Relaxed structures from a DFT study of CoH(PF2) adsorbed on Al/Co-terminated CoAl(110)

They can include metastable forms and reference structures, such as a clean host or a free molecule. Learned potentials proposed many of the starting structures, and made any amorphous part.

A slab (Al32Co33F2HP), relaxed in rev-vdW-DF2 with the first 32 atoms held:
69
Lattice="9.8332 0 0 -3.2777 9.2708 0 0 0 22.5" pbc="T T F"
Al 0 0 6
Co 2.458 0 6
Al 4.917 0 6
Co 7.375 0 6
Co -0.819 2.318 6
Al 1.639 2.318 6
Co 4.097 2.318 6
Al 6.555 2.318 6
Al -1.639 4.635 6
Co 0.819 4.635 6
Al 3.278 4.635 6
Co 5.736 4.635 6
Co -2.458 6.953 6
Al 0 6.953 6
Co 2.458 6.953 6
Al 4.917 6.953 6
Co 0.819 1.159 8.007
Al 3.278 1.159 8.007
Co 5.736 1.159 8.007
Al 8.194 1.159 8.007
Al 0 3.477 8.007
Co 2.458 3.477 8.007
Al 4.917 3.477 8.007
Co 7.375 3.477 8.007
Co -0.819 5.794 8.007
Al 1.639 5.794 8.007
Co 4.097 5.794 8.007
Al 6.555 5.794 8.007
Al -1.639 8.112 8.007
Co 0.819 8.112 8.007
Al 3.278 8.112 8.007
Co 5.736 8.112 8.007
Co 2.427 0.022 10.02
Co -0.799 2.304 10.011
Al 1.645 2.333 10.03
Co 4.096 2.317 10.002
Al 6.556 2.315 10.038
Al -1.636 4.636 10.038
Al 3.292 4.641 10.007
Co 5.76 4.619 10.011
Co 0.826 4.651 9.988
Al 4.916 6.938 10.007
Co -2.458 6.955 10.002
Al 0.001 6.967 10.004
Co 2.46 6.952 9.983
Al 1.626 9.265 10.004
Co 4.085 9.259 9.988
Al 6.543 9.26 10.03
Co 5.675 1.119 11.933
Co 2.509 3.52 11.931
Co 4.106 5.788 11.937
Co -0.802 5.866 11.933
Co 5.712 8.05 11.931
Co 0.805 8.123 11.927
Al 8.114 1.083 12.034
Co 7.37 3.481 12.033
Al 0.045 3.579 12.034
Co 0.793 1.178 12.076
Al 3.26 1.157 12.129
Al 1.661 5.832 12.139
Al -1.643 8.13 12.13
Al 3.249 8.079 12.139
Al 4.937 3.478 12.15
Al 6.561 5.775 12.15
H 7.569 3.34 13.611
Co 8.942 2.369 13.729
P 0.766 1.201 14.174
F 2.026 1.76 15.009
F -2.613 9.1 15.013

A slab (Al32Co33F2HP, net moment 1.6 μB), relaxed in rev-vdW-DF2 with the first 32 atoms held:
69
Lattice="9.8332 0 0 -3.2777 9.2708 0 0 0 22.5" pbc="T T F"
Al 0 0 6
Co 2.458 0 6
Al 4.917 0 6
Co 7.375 0 6
Co -0.819 2.318 6
Al 1.639 2.318 6
Co 4.097 2.318 6
Al 6.555 2.318 6
Al -1.639 4.635 6
Co 0.819 4.635 6
Al 3.278 4.635 6
Co 5.736 4.635 6
Co -2.458 6.953 6
Al 0 6.953 6
Co 2.458 6.953 6
Al 4.917 6.953 6
Co 0.819 1.159 8.007
Al 3.278 1.159 8.007
Co 5.736 1.159 8.007
Al 8.194 1.159 8.007
Al 0 3.477 8.007
Co 2.458 3.477 8.007
Al 4.917 3.477 8.007
Co 7.375 3.477 8.007
Co -0.819 5.794 8.007
Al 1.639 5.794 8.007
Co 4.097 5.794 8.007
Al 6.555 5.794 8.007
Al -1.639 8.112 8.007
Co 0.819 8.112 8.007
Al 3.278 8.112 8.007
Co 5.736 8.112 8.007
Al -0.004 0.016 10.01
Al 4.922 0.004 10.044
Co 7.372 0.008 9.995
Co -0.824 2.329 9.991
Al 1.639 2.307 9.991
Co 4.099 2.305 10.003
Al 6.554 2.327 10.009
Co 0.794 4.623 9.981
Al 3.292 4.619 10.027
Al 8.183 4.633 10.034
Co 5.725 4.655 10.019
Co -2.446 6.945 10.011
Al 0.002 6.952 10.028
Co 2.461 6.959 9.997
Al 4.918 6.958 10.023
Co -0.792 9.259 10.012
Co 0.839 1.211 11.928
Co 2.434 3.381 11.923
Co 7.349 3.468 11.949
Al 1.661 5.657 11.925
Co 5.735 8.131 11.925
Co 5.748 1.218 11.955
Al -1.716 8.196 12.046
Al 8.225 1.182 12.137
Al 4.894 3.492 12.136
Co 4.131 5.823 12.057
Al 6.573 5.795 12.141
Co -0.808 5.852 12.073
Co 0.806 8.019 12.117
Al 3.286 8.205 12.074
Al 3.297 1.113 12.178
Al -0.035 3.485 12.158
H 4.208 5.899 13.641
Co 2.687 6.647 13.738
P -0.02 6.906 13.713
F 1.025 6.259 14.934
F -0.924 7.569 14.879

A slab (Al32Co33F2HP, net moment 0.9 μB), relaxed in rev-vdW-DF2 with the first 32 atoms held:
69
Lattice="9.8332 0 0 -3.2777 9.2708 0 0 0 22.5" pbc="T T F"
Al 0 0 6
Co 2.458 0 6
Al 4.917 0 6
Co 7.375 0 6
Co -0.819 2.318 6
Al 1.639 2.318 6
Co 4.097 2.318 6
Al 6.555 2.318 6
Al -1.639 4.635 6
Co 0.819 4.635 6
Al 3.278 4.635 6
Co 5.736 4.635 6
Co -2.458 6.953 6
Al 0 6.953 6
Co 2.458 6.953 6
Al 4.917 6.953 6
Co 0.819 1.159 8.007
Al 3.278 1.159 8.007
Co 5.736 1.159 8.007
Al 8.194 1.159 8.007
Al 0 3.477 8.007
Co 2.458 3.477 8.007
Al 4.917 3.477 8.007
Co 7.375 3.477 8.007
Co -0.819 5.794 8.007
Al 1.639 5.794 8.007
Co 4.097 5.794 8.007
Al 6.555 5.794 8.007
Al -1.639 8.112 8.007
Co 0.819 8.112 8.007
Al 3.278 8.112 8.007
Co 5.736 8.112 8.007
Al 0.002 0.01 10.015
Al 4.918 0.003 10.037
Co 7.377 0.012 9.986
Al 1.638 2.303 9.991
Co 4.101 2.31 10.003
Al 6.553 2.331 10.011
Co 9.007 2.327 9.991
Co 0.797 4.619 9.969
Al 3.295 4.622 10.033
Al 8.182 4.639 10.036
Co 5.721 4.657 10.027
Co -2.453 6.949 10.01
Al 0 6.955 10.027
Co 2.462 6.954 9.984
Al 4.917 6.957 10.036
Co -0.799 9.256 10.016
Co 0.837 1.195 11.933
Co 5.747 1.215 11.947
Co 2.434 3.368 11.92
Co 7.349 3.478 11.949
Al 1.665 5.63 11.916
Co 5.749 8.138 11.933
Co -0.798 5.874 12.048
Co 0.824 8.06 12.041
Al 3.3 8.208 12.044
Al 8.223 1.186 12.136
Al -0.04 3.488 12.149
Al 4.889 3.503 12.149
Co 4.106 5.84 12.073
Al -1.679 8.166 12.112
Al 3.299 1.113 12.167
Al 6.572 5.806 12.166
H 3.85 6.159 13.642
Co 2.318 6.871 13.69
P 0.146 6.626 13.829
F -0.745 7.621 14.776
F 0.244 5.498 15.025

A slab (Al32Co33F2HP, net moment 0.9 μB), relaxed in rev-vdW-DF2 with the first 32 atoms held:
69
Lattice="9.8332 0 0 -3.2777 9.2708 0 0 0 22.5" pbc="T T F"
Al 0 0 6
Co 2.458 0 6
Al 4.917 0 6
Co 7.375 0 6
Co -0.819 2.318 6
Al 1.639 2.318 6
Co 4.097 2.318 6
Al 6.555 2.318 6
Al -1.639 4.635 6
Co 0.819 4.635 6
Al 3.278 4.635 6
Co 5.736 4.635 6
Co -2.458 6.953 6
Al 0 6.953 6
Co 2.458 6.953 6
Al 4.917 6.953 6
Co 0.819 1.159 8.007
Al 3.278 1.159 8.007
Co 5.736 1.159 8.007
Al 8.194 1.159 8.007
Al 0 3.477 8.007
Co 2.458 3.477 8.007
Al 4.917 3.477 8.007
Co 7.375 3.477 8.007
Co -0.819 5.794 8.007
Al 1.639 5.794 8.007
Co 4.097 5.794 8.007
Al 6.555 5.794 8.007
Al -1.639 8.112 8.007
Co 0.819 8.112 8.007
Al 3.278 8.112 8.007
Co 5.736 8.112 8.007
Co 2.454 -0.001 9.984
Co 7.37 0.004 10.01
Co -0.805 2.296 10.027
Al 1.621 2.332 10.032
Co 4.119 2.334 9.969
Al 6.567 2.314 10.036
Co 0.815 4.643 10.003
Co 5.742 4.626 9.991
Al 8.196 4.623 10.011
Al 3.278 4.65 9.992
Al 4.915 6.943 10.014
Co 7.372 6.941 9.986
Al -0.002 6.95 10.037
Co 2.437 6.968 10.016
Al 1.639 9.269 10.027
Al 6.555 9.268 10.036
Al 3.251 1.321 11.914
Co 7.399 3.475 11.949
Co 2.481 3.584 11.919
Co -0.83 5.739 11.946
Co 4.08 5.76 11.932
Co 5.721 8.085 11.933
Co 5.713 1.08 12.048
Al -1.663 8.017 12.046
Co 0.816 8.164 12.042
Co 0.811 1.116 12.072
Al 0.025 3.451 12.148
Al 4.955 3.465 12.149
Al 6.527 5.767 12.135
Al 3.318 8.059 12.112
Al 8.177 1.147 12.166
Al 1.618 5.84 12.167
H 1.071 0.805 13.641
Co 2.598 0.082 13.691
P 4.769 0.337 13.832
F 2.384 8.621 14.786
F 4.667 1.472 15.021

A slab (Al32Co33F2HP, net moment 1.8 μB), relaxed in rev-vdW-DF2 with the first 32 atoms held:
69
Lattice="9.8332 0 0 -3.2777 9.2708 0 0 0 22.5" pbc="T T F"
Al 0 0 6
Co 2.458 0 6
Al 4.917 0 6
Co 7.375 0 6
Co -0.819 2.318 6
Al 1.639 2.318 6
Co 4.097 2.318 6
Al 6.555 2.318 6
Al -1.639 4.635 6
Co 0.819 4.635 6
Al 3.278 4.635 6
Co 5.736 4.635 6
Co -2.458 6.953 6
Al 0 6.953 6
Co 2.458 6.953 6
Al 4.917 6.953 6
Co 0.819 1.159 8.007
Al 3.278 1.159 8.007
Co 5.736 1.159 8.007
Al 8.194 1.159 8.007
Al 0 3.477 8.007
Co 2.458 3.477 8.007
Al 4.917 3.477 8.007
Co 7.375 3.477 8.007
Co -0.819 5.794 8.007
Al 1.639 5.794 8.007
Co 4.097 5.794 8.007
Al 6.555 5.794 8.007
Al -1.639 8.112 8.007
Co 0.819 8.112 8.007
Al 3.278 8.112 8.007
Co 5.736 8.112 8.007
Co 2.46 0.009 10.003
Al 4.927 0.002 9.999
Co -0.816 2.309 9.991
Al 1.638 2.316 10.021
Co 4.079 2.323 10.021
Al 6.56 2.313 10.014
Co 0.818 4.626 9.981
Al 3.276 4.62 10.03
Co 5.724 4.641 10.016
Al 8.189 4.644 10.036
Al 4.929 6.949 10.042
Co 7.374 6.946 10.016
Al -0.021 6.962 10.018
Co 2.487 6.96 9.969
Al -3.269 9.267 10.02
Co 4.109 9.262 9.995
Co 5.751 1.132 11.932
Co 7.364 3.465 11.945
Al 1.619 5.924 11.904
Co 0.833 8.163 11.919
Co 0.849 1.158 11.975
Co -0.79 5.772 12.034
Co 5.77 8.121 11.958
Al 3.326 1.141 12.125
Al 8.193 1.146 12.143
Al -0.064 3.424 12.05
Al 4.96 3.421 12.121
Co 2.432 3.469 12.079
Co 4.069 5.696 12.055
Al 3.31 8.098 12.13
Al 6.556 5.782 12.173
Al -1.613 8.099 12.153
H 1.852 2.134 12.947
Co 0.944 4.756 13.726
P 3.111 5.096 13.869
F 3.882 4.039 14.845
F 3.106 6.257 15.026
